Relaxed structures: P-3m1 Nd2O2S(01-11) on P4/nmm SnO(001)

2 cells of Nd2O2S(01-11) on 4 of SnO(001), with [2-1-10] along [100]; the film is strained by −0.4% and −4.0% in the plane and +1.9% along its normal. The learned potential PET-MAD placed the film on the substrate, for up to three pairs of terminations. DFT then relaxed up to 6 Å on each side of the interface, with the rest of the substrate held and the rest of the film rigid, and the same atoms of each slab alone.

The interface (24 Nd, 64 O, 12 S and 40 Sn atoms), relaxed in r2SCAN+rVV10:
140
Lattice="3.7972 0 0 0 15.1889 0 0 0 56" pbc="T T F"
Sn 3.792 1.901 7.051
Sn 3.792 5.698 7.051
Sn 3.792 9.496 7.051
Sn 3.792 13.293 7.051
O 3.792 0.004 8.213
O 1.893 1.902 8.213
O 3.792 3.801 8.213
O 1.893 5.699 8.213
O 3.792 7.598 8.213
O 1.893 9.496 8.213
O 3.792 11.395 8.213
O 1.893 13.294 8.213
Sn 1.894 0.003 9.365
Sn 1.894 3.801 9.365
Sn 1.894 7.598 9.365
Sn 1.894 11.395 9.365
Sn 0 1.899 11.956
Sn 0 5.696 11.956
Sn 0 9.493 11.956
Sn 0 13.29 11.956
O 0 0 13.108
O 1.899 1.899 13.108
O 0 3.797 13.108
O 1.899 5.696 13.108
O 0 7.594 13.108
O 1.899 9.493 13.108
O 0 11.392 13.108
O 1.899 13.29 13.108
Sn 1.899 0 14.26
Sn 1.899 3.797 14.26
Sn 1.899 7.594 14.26
Sn 1.899 11.392 14.26
Sn 0 1.899 16.727
Sn 0 5.696 16.727
Sn 0 9.493 16.727
Sn 0 13.29 16.727
O 0 0 17.879
O 1.899 1.899 17.879
O 0 3.797 17.879
O 1.899 5.696 17.879
O 0 7.594 17.879
O 1.899 9.493 17.879
O 0 11.392 17.879
O 1.899 13.29 17.879
Sn 1.899 0 19.031
Sn 1.899 3.797 19.031
Sn 1.899 7.594 19.031
Sn 1.899 11.392 19.031
Sn 0 1.899 21.498
Sn 0 5.696 21.498
Sn 0 9.493 21.498
Sn 0 13.29 21.498
O 0 0 22.65
O 1.899 1.899 22.65
O 0 3.797 22.65
O 1.899 5.696 22.65
O 0 7.594 22.65
O 1.899 9.493 22.65
O 0 11.392 22.65
O 1.899 13.29 22.65
Sn 1.899 0 23.801
Sn 1.899 3.797 23.801
Sn 1.899 7.594 23.801
Sn 1.899 11.392 23.801
Sn 3.769 1.885 26.276
Sn 3.779 5.713 26.296
Sn 0.024 9.48 26.275
Sn 0.013 13.307 26.297
O 1.876 1.885 27.416
O 3.739 3.796 27.403
O 1.917 9.482 27.415
O 0.052 11.39 27.404
O 3.789 0.003 27.463
O 1.884 5.715 27.456
O 0.007 7.598 27.464
O 1.907 13.308 27.454
Sn 1.889 0.007 28.603
Sn 1.859 3.783 28.558
Sn 1.906 7.604 28.603
Sn 1.932 11.379 28.557
O 2.898 5.531 31.092
O 0.872 13.126 31.091
Nd 0.986 4.439 31.82
Nd 2.784 12.033 31.819
S 2.88 2.164 31.87
S 0.89 9.758 31.868
Nd 2.838 7.574 32.156
Nd 0.932 15.168 32.156
O 0.953 6.521 32.969
O 2.817 14.115 32.969
O 0.95 3.928 34.122
O 2.819 11.523 34.122
Nd 2.845 2.828 34.913
Nd 0.923 10.422 34.912
S 0.936 0.626 35.071
S 2.832 8.22 35.071
Nd 0.942 6.024 35.242
Nd 2.827 13.618 35.242
O 2.841 4.934 36.028
O 0.927 12.528 36.028
O 2.831 2.37 37.252
O 0.932 9.964 37.252
Nd 0.933 1.242 38.062
Nd 2.832 8.837 38.062
S 0.934 6.676 38.194
S 2.833 14.27 38.194
Nd 2.835 4.512 38.33
Nd 0.936 12.107 38.33
O 0.936 3.385 39.141
O 2.835 10.98 39.141
O 0.932 0.834 40.373
O 2.831 8.429 40.373
Nd 0.933 7.301 41.182
Nd 2.832 14.896 41.182
S 2.833 5.14 41.314
S 0.934 12.735 41.314
Nd 0.936 2.977 41.45
Nd 2.835 10.571 41.45
O 2.835 1.85 42.262
O 0.936 9.444 42.262
O 0.934 6.898 43.544
O 2.833 14.492 43.544
Nd 2.832 5.779 44.353
Nd 0.933 13.374 44.353
S 0.934 3.583 44.513
S 2.832 11.177 44.513
Nd 2.833 1.393 44.68
Nd 0.935 8.987 44.68
O 0.937 0.286 45.528
O 2.835 7.88 45.528
O 2.832 5.298 46.654
O 0.933 12.893 46.654
Nd 0.931 4.223 47.49
Nd 2.83 11.818 47.49
S 2.832 2.063 47.894
Nd 2.832 7.384 47.906
S 0.933 9.658 47.894
Nd 0.934 14.979 47.906
O 0.934 6.245 48.562
O 2.833 13.839 48.562

The strained slab of P-3m1 Nd2O2S(01-11) alone (24 Nd, 24 O and 12 S atoms), relaxed in r2SCAN+rVV10:
60
Lattice="3.7972 0 0 0 15.1889 0 0 0 30.72" pbc="T T F"
O 2.82 5.583 6.72
O 0.921 13.178 6.72
S 2.82 2.181 7.428
Nd 0.921 4.484 7.393
S 0.921 9.775 7.428
Nd 2.82 12.079 7.393
Nd 0.921 0.011 7.79
Nd 2.82 7.606 7.79
O 0.921 6.546 8.587
O 2.82 14.141 8.587
O 0.921 3.954 9.7
O 2.82 11.548 9.7
Nd 2.82 2.855 10.502
Nd 0.921 10.45 10.502
S 0.921 0.652 10.68
S 2.82 8.246 10.68
Nd 0.922 6.043 10.846
Nd 2.82 13.637 10.846
O 2.821 4.952 11.626
O 0.922 12.546 11.626
O 2.818 2.396 12.856
O 0.92 9.991 12.856
Nd 0.921 1.269 13.665
Nd 2.82 8.863 13.665
S 0.922 6.702 13.797
S 2.82 14.297 13.797
Nd 2.822 4.539 13.933
Nd 0.924 12.133 13.933
O 0.924 3.412 14.744
O 2.822 11.006 14.744
O 0.92 0.861 15.977
O 2.818 8.455 15.977
Nd 0.921 7.328 16.786
Nd 2.82 14.922 16.786
S 2.82 5.167 16.918
S 0.922 12.761 16.918
Nd 0.924 3.003 17.054
Nd 2.822 10.598 17.054
O 2.822 1.876 17.865
O 0.924 9.471 17.865
O 0.922 6.924 19.147
O 2.82 14.519 19.147
Nd 2.819 5.806 19.956
Nd 0.92 13.4 19.956
S 0.921 3.609 20.116
S 2.82 11.204 20.116
Nd 2.821 1.419 20.284
Nd 0.922 9.014 20.284
O 0.924 0.312 21.132
O 2.823 7.907 21.132
O 2.82 5.325 22.257
O 0.921 12.919 22.257
Nd 0.919 4.25 23.093
Nd 2.818 11.844 23.093
S 2.819 2.09 23.497
Nd 2.82 7.411 23.51
S 0.92 9.684 23.497
Nd 0.921 15.005 23.51
O 0.922 6.271 24.166
O 2.821 13.866 24.166
